Relaxed structures from a DFT study of Ga on Al's site at the threading mixed (a+c) dislocation in AlN (P63mc)

They can include metastable forms and reference structures, such as a clean host or a free molecule. Learned potentials proposed many of the starting structures, and made any amorphous part.

The defect in the perfect supercell (Al335GaN336, charge -1), relaxed in r2SCAN:
672
Lattice="17.088 -18.8346 0 20.1949 18.8346 0 0 0 9.9566" pbc="T T T"
N 17.088 -17.041 1.943
N 15.534 -14.349 1.884
N 18.641 -14.349 1.884
N 21.749 -14.35 1.882
N 10.873 -11.659 1.883
N 13.979 -11.658 1.883
N 17.088 -11.658 1.882
N 20.196 -11.658 1.883
N 23.303 -11.659 1.883
N 9.32 -8.969 1.883
N 12.427 -8.968 1.883
N 15.534 -8.968 1.883
N 18.642 -8.968 1.883
N 21.749 -8.968 1.883
N 24.856 -8.969 1.883
N 7.767 -6.279 1.883
N 10.874 -6.278 1.883
N 13.981 -6.278 1.883
N 17.088 -6.278 1.883
N 20.195 -6.278 1.883
N 23.302 -6.278 1.883
N 26.409 -6.278 1.883
N 29.515 -6.279 1.883
N 6.214 -3.588 1.883
N 9.321 -3.588 1.883
N 12.428 -3.587 1.883
N 15.534 -3.587 1.883
N 18.641 -3.587 1.883
N 21.748 -3.587 1.883
N 24.855 -3.588 1.883
N 27.962 -3.588 1.883
N 31.068 -3.589 1.883
N 1.554 -0.898 1.884
N 4.661 -0.898 1.882
N 7.768 -0.897 1.883
N 10.875 -0.897 1.883
N 13.981 -0.897 1.883
N 17.088 -0.897 1.883
N 20.195 -0.897 1.883
N 23.301 -0.897 1.883
N 26.408 -0.897 1.883
N 29.514 -0.897 1.883
N 32.621 -0.898 1.882
N 35.728 -0.898 1.884
N 3.108 1.793 1.884
N 6.216 1.794 1.883
N 9.322 1.794 1.883
N 12.428 1.794 1.883
N 15.535 1.794 1.883
N 18.641 1.794 1.883
N 21.748 1.793 1.883
N 24.854 1.794 1.883
N 27.961 1.794 1.883
N 31.067 1.794 1.883
N 34.175 1.793 1.884
N 7.768 4.485 1.883
N 10.875 4.484 1.883
N 13.981 4.484 1.883
N 17.088 4.484 1.883
N 20.195 4.484 1.883
N 23.301 4.484 1.883
N 26.408 4.484 1.883
N 29.514 4.484 1.883
N 32.621 4.485 1.882
N 9.321 7.175 1.883
N 12.428 7.175 1.883
N 15.534 7.174 1.883
N 18.641 7.174 1.883
N 21.748 7.174 1.883
N 24.855 7.175 1.883
N 27.961 7.175 1.883
N 10.874 9.865 1.883
N 13.981 9.865 1.883
N 17.088 9.865 1.883
N 20.195 9.865 1.883
N 23.301 9.865 1.883
N 26.408 9.865 1.883
N 15.534 12.555 1.883
N 18.641 12.555 1.883
N 21.748 12.555 1.883
N 24.855 12.555 1.883
N 17.087 15.245 1.883
N 20.195 15.246 1.882
N 23.302 15.245 1.883
Al 13.981 -15.247 2.472
Al 17.088 -15.239 2.485
Al 20.195 -15.247 2.472
Al 12.427 -12.556 2.472
Al 15.534 -12.554 2.472
Al 18.642 -12.554 2.472
Al 21.749 -12.556 2.472
Al 10.874 -9.866 2.472
Al 13.98 -9.865 2.472
Al 17.088 -9.865 2.472
Al 20.195 -9.865 2.472
Al 23.302 -9.866 2.472
Al 26.409 -9.866 2.472
Al 9.32 -7.175 2.472
Al 12.427 -7.175 2.472
Al 15.534 -7.175 2.472
Al 18.641 -7.175 2.472
Al 21.748 -7.175 2.472
Al 24.855 -7.175 2.472
Al 27.962 -7.176 2.472
Al 4.661 -4.486 2.472
Al 7.767 -4.485 2.472
Al 10.874 -4.484 2.472
Al 13.981 -4.484 2.472
Al 17.088 -4.484 2.472
Al 20.195 -4.484 2.472
Al 23.302 -4.484 2.472
Al 26.408 -4.485 2.472
Al 29.515 -4.485 2.472
Al 3.108 -1.796 2.472
Al 6.214 -1.795 2.472
Al 9.321 -1.794 2.472
Al 12.428 -1.794 2.472
Al 15.534 -1.794 2.472
Al 18.641 -1.794 2.472
Al 21.748 -1.794 2.472
Al 24.855 -1.794 2.472
Al 27.961 -1.794 2.472
Al 31.068 -1.795 2.472
Al 34.174 -1.796 2.472
Al 1.56 0.892 2.485
Al 4.663 0.896 2.472
Al 7.768 0.897 2.472
Al 10.875 0.897 2.472
Al 13.981 0.897 2.472
Al 17.088 0.897 2.472
Al 20.195 0.897 2.472
Al 23.301 0.897 2.472
Al 26.408 0.897 2.472
Al 29.514 0.896 2.472
Al 32.62 0.896 2.472
Al 35.722 0.892 2.485
Al 6.214 3.588 2.472
Al 9.321 3.587 2.472
Al 12.428 3.587 2.472
Al 15.535 3.587 2.472
Al 18.641 3.587 2.472
Al 21.748 3.587 2.472
Al 24.855 3.587 2.472
Al 27.961 3.587 2.472
Al 31.068 3.588 2.472
Al 7.768 6.278 2.472
Al 10.874 6.278 2.472
Al 13.981 6.278 2.472
Al 17.088 6.278 2.472
Al 20.195 6.278 2.472
Al 23.301 6.278 2.472
Al 26.408 6.278 2.472
Al 29.515 6.278 2.472
Al 12.427 8.968 2.472
Al 15.534 8.968 2.472
Al 18.641 8.968 2.472
Al 21.748 8.968 2.472
Al 24.855 8.968 2.472
Al 27.962 8.968 2.472
Al 13.98 11.659 2.472
Al 17.088 11.659 2.472
Al 20.195 11.658 2.472
Al 23.302 11.659 2.472
Al 26.409 11.659 2.472
Al 15.533 14.349 2.472
Al 18.641 14.349 2.472
Al 21.748 14.349 2.472
Al 20.195 17.04 2.472
N 13.98 -15.247 4.371
N 17.088 -15.242 4.381
N 20.196 -15.246 4.371
N 12.427 -12.556 4.372
N 15.534 -12.554 4.371
N 18.642 -12.554 4.371
N 21.749 -12.556 4.372
N 10.874 -9.866 4.372
N 13.98 -9.864 4.372
N 17.088 -9.865 4.372
N 20.195 -9.864 4.372
N 23.302 -9.865 4.372
N 26.409 -9.866 4.372
N 9.321 -7.175 4.372
N 12.427 -7.175 4.372
N 15.534 -7.174 4.372
N 18.641 -7.174 4.372
N 21.748 -7.174 4.372
N 24.855 -7.175 4.372
N 27.962 -7.175 4.372
N 4.661 -4.486 4.372
N 7.768 -4.485 4.372
N 10.874 -4.484 4.372
N 13.981 -4.484 4.372
N 17.088 -4.484 4.372
N 20.195 -4.484 4.372
N 23.302 -4.484 4.372
N 26.408 -4.485 4.372
N 29.515 -4.485 4.372
N 3.109 -1.796 4.371
N 6.215 -1.794 4.372
N 9.321 -1.794 4.372
N 12.428 -1.794 4.372
N 15.535 -1.794 4.372
N 18.641 -1.794 4.372
N 21.748 -1.794 4.372
N 24.855 -1.794 4.372
N 27.961 -1.794 4.372
N 31.068 -1.795 4.372
N 34.174 -1.796 4.371
N 1.558 0.894 4.381
N 4.663 0.896 4.371
N 7.769 0.896 4.372
N 10.875 0.897 4.372
N 13.981 0.897 4.372
N 17.088 0.897 4.372
N 20.195 0.897 4.372
N 23.301 0.897 4.372
N 26.408 0.897 4.372
N 29.514 0.896 4.372
N 32.62 0.896 4.371
N 35.725 0.894 4.381
N 6.215 3.588 4.372
N 9.321 3.587 4.372
N 12.428 3.587 4.372
N 15.535 3.587 4.372
N 18.641 3.587 4.372
N 21.748 3.587 4.372
N 24.855 3.587 4.372
N 27.961 3.587 4.372
N 31.068 3.588 4.372
N 7.768 6.278 4.372
N 10.874 6.278 4.372
N 13.981 6.278 4.372
N 17.088 6.278 4.372
N 20.195 6.278 4.372
N 23.301 6.278 4.372
N 26.408 6.278 4.372
N 29.515 6.278 4.372
N 12.427 8.968 4.372
N 15.534 8.968 4.372
N 18.641 8.968 4.372
N 21.748 8.968 4.372
N 24.855 8.968 4.372
N 27.962 8.968 4.372
N 13.98 11.659 4.372
N 17.087 11.659 4.372
N 20.195 11.658 4.372
N 23.302 11.659 4.372
N 26.409 11.659 4.372
N 15.533 14.349 4.372
N 18.641 14.349 4.372
N 21.748 14.349 4.372
N 20.195 17.039 4.371
Al 17.088 -17.041 4.961
Al 15.531 -14.347 4.962
Al 18.644 -14.347 4.962
Al 21.749 -14.35 4.961
Al 10.873 -11.659 4.961
Al 13.98 -11.658 4.961
Al 17.088 -11.659 4.961
Al 20.196 -11.658 4.961
Al 23.302 -11.659 4.961
Al 9.32 -8.969 4.961
Al 12.427 -8.968 4.961
Al 15.534 -8.968 4.961
Al 18.641 -8.968 4.961
Al 21.749 -8.968 4.961
Al 24.855 -8.969 4.961
Al 7.767 -6.279 4.961
Al 10.874 -6.278 4.961
Al 13.981 -6.278 4.961
Al 17.088 -6.278 4.961
Al 20.195 -6.278 4.961
Al 23.302 -6.278 4.961
Al 26.408 -6.278 4.961
Al 29.515 -6.279 4.961
Al 6.214 -3.588 4.961
Al 9.321 -3.588 4.961
Al 12.428 -3.587 4.961
Al 15.534 -3.587 4.961
Al 18.641 -3.587 4.961
Al 21.748 -3.588 4.961
Al 24.855 -3.588 4.961
Al 27.962 -3.588 4.961
Al 31.068 -3.588 4.961
Al 1.554 -0.901 4.962
Al 4.661 -0.898 4.961
Al 7.768 -0.897 4.961
Al 10.874 -0.897 4.961
Al 13.981 -0.897 4.961
Al 17.088 -0.897 4.961
Al 20.195 -0.897 4.961
Al 23.301 -0.897 4.961
Al 26.408 -0.897 4.961
Al 29.515 -0.897 4.961
Al 32.621 -0.898 4.961
Al 35.728 -0.901 4.962
Al 3.111 1.795 4.962
Al 6.215 1.794 4.961
Al 9.322 1.794 4.961
Al 12.428 1.794 4.961
Al 15.535 1.794 4.961
Al 18.641 1.794 4.961
Al 21.748 1.793 4.961
Al 24.854 1.793 4.961
Al 27.961 1.794 4.961
Al 31.067 1.794 4.961
Al 34.171 1.795 4.962
Al 7.768 4.484 4.961
Al 10.874 4.484 4.961
Al 13.981 4.484 4.961
Al 17.088 4.484 4.961
Al 20.195 4.484 4.961
Al 23.301 4.484 4.961
Al 26.408 4.484 4.961
Al 29.515 4.484 4.961
Al 32.621 4.485 4.961
Al 9.321 7.175 4.961
Al 12.428 7.175 4.961
Al 15.534 7.175 4.961
Al 18.641 7.174 4.961
Al 21.748 7.175 4.961
Al 24.855 7.175 4.961
Al 27.962 7.175 4.961
Al 10.874 9.865 4.961
Al 13.981 9.865 4.961
Al 17.088 9.865 4.961
Al 20.195 9.865 4.961
Al 23.302 9.865 4.961
Al 26.408 9.865 4.961
Al 15.534 12.555 4.961
Al 18.641 12.555 4.961
Al 21.748 12.555 4.961
Al 24.855 12.555 4.961
Al 17.087 15.245 4.961
Al 20.195 15.246 4.961
Al 23.302 15.245 4.961
N 17.088 -17.041 6.863
N 15.53 -14.347 6.859
N 18.646 -14.347 6.859
N 21.75 -14.349 6.861
N 10.873 -11.659 6.861
N 13.98 -11.658 6.86
N 17.088 -11.659 6.861
N 20.196 -11.658 6.861
N 23.303 -11.659 6.861
N 9.32 -8.969 6.861
N 12.427 -8.968 6.861
N 15.534 -8.968 6.861
N 18.642 -8.968 6.861
N 21.749 -8.968 6.861
N 24.856 -8.969 6.861
N 7.767 -6.279 6.861
N 10.874 -6.278 6.861
N 13.981 -6.278 6.861
N 17.088 -6.278 6.861
N 20.195 -6.278 6.861
N 23.302 -6.278 6.861
N 26.409 -6.278 6.861
N 29.515 -6.279 6.861
N 6.214 -3.588 6.861
N 9.321 -3.588 6.861
N 12.428 -3.587 6.861
N 15.534 -3.587 6.861
N 18.641 -3.587 6.861
N 21.748 -3.587 6.861
N 24.855 -3.588 6.861
N 27.962 -3.588 6.861
N 31.068 -3.588 6.861
N 1.554 -0.903 6.859
N 4.661 -0.898 6.861
N 7.768 -0.897 6.861
N 10.875 -0.897 6.861
N 13.981 -0.897 6.861
N 17.088 -0.897 6.861
N 20.195 -0.897 6.861
N 23.301 -0.897 6.861
N 26.408 -0.897 6.861
N 29.514 -0.897 6.861
N 32.621 -0.898 6.861
N 35.729 -0.903 6.859
N 3.112 1.796 6.859
N 6.216 1.794 6.861
N 9.322 1.794 6.861
N 12.428 1.794 6.861
N 15.535 1.794 6.861
N 18.641 1.794 6.861
N 21.748 1.793 6.861
N 24.854 1.794 6.861
N 27.961 1.794 6.861
N 31.067 1.794 6.861
N 34.171 1.796 6.859
N 7.768 4.485 6.861
N 10.875 4.484 6.861
N 13.981 4.484 6.861
N 17.088 4.484 6.861
N 20.195 4.484 6.861
N 23.301 4.484 6.861
N 26.408 4.484 6.861
N 29.514 4.484 6.861
N 32.621 4.485 6.861
N 9.321 7.175 6.861
N 12.428 7.175 6.861
N 15.534 7.174 6.861
N 18.641 7.174 6.861
N 21.748 7.174 6.861
N 24.855 7.175 6.861
N 27.961 7.175 6.861
N 10.874 9.865 6.861
N 13.981 9.865 6.861
N 17.088 9.865 6.861
N 20.195 9.865 6.861
N 23.302 9.865 6.861
N 26.408 9.865 6.861
N 15.534 12.555 6.861
N 18.641 12.555 6.861
N 21.748 12.555 6.861
N 24.855 12.555 6.861
N 17.087 15.245 6.86
N 20.195 15.245 6.861
N 23.302 15.245 6.86
Al 17.088 -15.242 7.44
Al 12.427 -12.556 7.45
Al 21.749 -12.556 7.45
Al 4.661 -4.486 7.45
Al 1.558 0.894 7.44
Al 35.725 0.894 7.44
Al 31.068 3.587 7.45
Al 15.533 14.349 7.45
Al 18.641 14.349 7.45
Al 21.748 14.349 7.45
Al 13.98 -15.247 7.451
Al 20.196 -15.247 7.451
Al 15.533 -12.555 7.45
Al 18.642 -12.554 7.451
Al 10.874 -9.866 7.45
Al 13.98 -9.864 7.45
Al 17.088 -9.865 7.45
Al 20.195 -9.864 7.45
Al 23.302 -9.865 7.45
Al 26.409 -9.866 7.45
Al 9.32 -7.175 7.45
Al 12.427 -7.175 7.45
Al 15.534 -7.175 7.45
Al 18.641 -7.175 7.45
Al 21.748 -7.175 7.45
Al 24.855 -7.175 7.45
Al 27.962 -7.176 7.45
Al 7.767 -4.485 7.45
Al 10.874 -4.484 7.45
Al 13.981 -4.484 7.45
Al 17.088 -4.484 7.45
Al 20.195 -4.484 7.45
Al 23.302 -4.484 7.45
Al 26.408 -4.485 7.45
Al 29.515 -4.485 7.45
Al 3.108 -1.796 7.45
Al 6.214 -1.795 7.45
Al 9.321 -1.794 7.45
Al 12.428 -1.794 7.45
Al 15.534 -1.794 7.45
Al 18.641 -1.794 7.45
Al 21.748 -1.794 7.45
Al 24.855 -1.794 7.45
Al 27.961 -1.794 7.45
Al 31.068 -1.795 7.45
Al 34.174 -1.796 7.45
Al 4.663 0.897 7.451
Al 7.769 0.897 7.45
Al 10.875 0.897 7.45
Al 13.981 0.897 7.45
Al 17.088 0.897 7.45
Al 20.195 0.897 7.45
Al 23.301 0.897 7.45
Al 26.408 0.897 7.45
Al 29.514 0.897 7.45
Al 32.62 0.897 7.45
Al 6.215 3.588 7.45
Al 9.321 3.587 7.45
Al 12.428 3.587 7.45
Al 15.535 3.587 7.45
Al 18.641 3.587 7.45
Al 21.748 3.587 7.45
Al 24.855 3.587 7.45
Al 27.961 3.587 7.45
Al 7.768 6.278 7.45
Al 10.874 6.278 7.45
Al 13.981 6.278 7.45
Al 17.088 6.278 7.45
Al 20.195 6.278 7.45
Al 23.301 6.278 7.45
Al 26.408 6.278 7.45
Al 29.515 6.278 7.45
Al 12.427 8.968 7.45
Al 15.534 8.968 7.45
Al 18.641 8.968 7.45
Al 21.748 8.968 7.45
Al 24.855 8.968 7.45
Al 27.962 8.968 7.45
Al 13.98 11.659 7.45
Al 17.087 11.659 7.45
Al 20.195 11.659 7.45
Al 23.302 11.659 7.45
Al 26.409 11.659 7.45
Al 20.195 17.039 7.45
N 17.088 -15.2 9.333
N 13.98 -9.863 9.35
N 17.088 -9.863 9.35
N 20.196 -9.863 9.35
N 4.662 -4.487 9.35
N 6.216 -1.795 9.35
N 31.067 -1.795 9.35
N 1.594 0.873 9.333
N 7.771 0.896 9.35
N 29.512 0.896 9.35
N 35.689 0.873 9.333
N 15.532 14.347 9.35
N 18.641 14.348 9.35
N 13.98 -15.247 9.351
N 20.196 -15.247 9.351
N 12.426 -12.555 9.35
N 21.749 -12.555 9.35
N 15.531 -12.549 9.35
N 18.645 -12.549 9.35
N 10.874 -9.865 9.35
N 23.302 -9.865 9.35
N 26.409 -9.866 9.35
N 9.321 -7.175 9.35
N 12.427 -7.174 9.35
N 15.534 -7.174 9.35
N 18.641 -7.174 9.35
N 21.749 -7.174 9.35
N 24.855 -7.175 9.35
N 27.962 -7.176 9.35
N 7.768 -4.485 9.35
N 10.874 -4.484 9.35
N 13.981 -4.484 9.35
N 17.088 -4.484 9.35
N 20.195 -4.484 9.35
N 23.302 -4.484 9.35
N 26.408 -4.485 9.35
N 29.514 -4.485 9.35
N 3.111 -1.801 9.35
N 9.322 -1.794 9.35
N 12.428 -1.794 9.35
N 15.535 -1.794 9.35
N 18.641 -1.794 9.35
N 21.748 -1.794 9.35
N 24.854 -1.794 9.35
N 27.961 -1.794 9.35
N 34.171 -1.801 9.35
N 4.668 0.896 9.35
N 10.876 0.897 9.35
N 13.982 0.897 9.35
N 17.088 0.897 9.35
N 20.195 0.897 9.35
N 23.301 0.897 9.35
N 26.407 0.896 9.35
N 32.614 0.896 9.35
N 6.215 3.588 9.35
N 9.322 3.587 9.35
N 12.428 3.587 9.35
N 15.535 3.587 9.35
N 18.641 3.587 9.35
N 21.748 3.587 9.35
N 24.854 3.587 9.35
N 27.961 3.587 9.35
N 31.067 3.588 9.35
N 7.768 6.278 9.35
N 10.874 6.278 9.35
N 13.981 6.278 9.35
N 17.088 6.278 9.35
N 20.195 6.278 9.35
N 23.301 6.278 9.35
N 26.408 6.278 9.35
N 29.515 6.278 9.35
N 12.427 8.968 9.35
N 15.534 8.968 9.35
N 18.641 8.968 9.35
N 21.748 8.968 9.35
N 24.855 8.968 9.35
N 27.962 8.968 9.35
N 13.98 11.658 9.35
N 17.087 11.658 9.35
N 20.195 11.658 9.35
N 23.302 11.658 9.35
N 26.409 11.658 9.35
N 21.749 14.348 9.35
N 20.195 17.039 9.351
Ga 17.088 -17.041 9.947
Al 15.529 -14.341 9.94
Al 18.647 -14.341 9.94
Al 21.75 -14.349 9.939
Al 10.873 -11.659 9.939
Al 13.978 -11.656 9.939
Al 17.088 -11.657 9.939
Al 20.197 -11.656 9.939
Al 23.303 -11.659 9.939
Al 9.32 -8.969 9.939
Al 12.426 -8.967 9.939
Al 15.534 -8.968 9.939
Al 18.642 -8.968 9.939
Al 21.749 -8.967 9.939
Al 24.856 -8.969 9.939
Al 7.767 -6.279 9.939
Al 10.874 -6.278 9.939
Al 13.981 -6.278 9.939
Al 17.088 -6.278 9.939
Al 20.195 -6.278 9.939
Al 23.302 -6.278 9.939
Al 26.408 -6.278 9.939
Al 29.515 -6.279 9.939
Al 6.214 -3.589 9.939
Al 9.321 -3.588 9.939
Al 12.428 -3.587 9.939
Al 15.534 -3.587 9.939
Al 18.641 -3.587 9.939
Al 21.748 -3.587 9.939
Al 24.855 -3.588 9.939
Al 27.961 -3.588 9.939
Al 31.068 -3.589 9.939
Al 1.558 -0.906 9.94
Al 4.662 -0.898 9.939
Al 7.768 -0.897 9.939
Al 10.875 -0.897 9.939
Al 13.981 -0.897 9.939
Al 17.088 -0.897 9.939
Al 20.195 -0.897 9.939
Al 23.301 -0.897 9.939
Al 26.408 -0.897 9.939
Al 29.514 -0.898 9.939
Al 32.62 -0.898 9.939
Al 35.724 -0.906 9.94
Al 3.117 1.794 9.94
Al 6.218 1.794 9.94
Al 9.322 1.794 9.939
Al 12.428 1.794 9.939
Al 15.535 1.794 9.939
Al 18.641 1.794 9.939
Al 21.748 1.793 9.939
Al 24.854 1.794 9.939
Al 27.96 1.794 9.939
Al 31.064 1.794 9.939
Al 34.165 1.794 9.94
Al 7.768 4.485 9.939
Al 10.875 4.484 9.939
Al 13.981 4.484 9.939
Al 17.088 4.484 9.939
Al 20.195 4.484 9.939
Al 23.301 4.484 9.939
Al 26.408 4.484 9.939
Al 29.514 4.485 9.939
Al 32.62 4.485 9.939
Al 9.321 7.175 9.939
Al 12.428 7.175 9.939
Al 15.534 7.174 9.939
Al 18.641 7.174 9.939
Al 21.748 7.174 9.939
Al 24.855 7.175 9.939
Al 27.961 7.175 9.939
Al 10.874 9.865 9.939
Al 13.981 9.865 9.939
Al 17.088 9.865 9.939
Al 20.195 9.865 9.939
Al 23.302 9.865 9.939
Al 26.409 9.865 9.939
Al 15.533 12.554 9.939
Al 18.641 12.555 9.939
Al 21.748 12.555 9.939
Al 24.856 12.555 9.939
Al 17.086 15.243 9.939
Al 20.195 15.245 9.939
Al 23.304 15.243 9.939
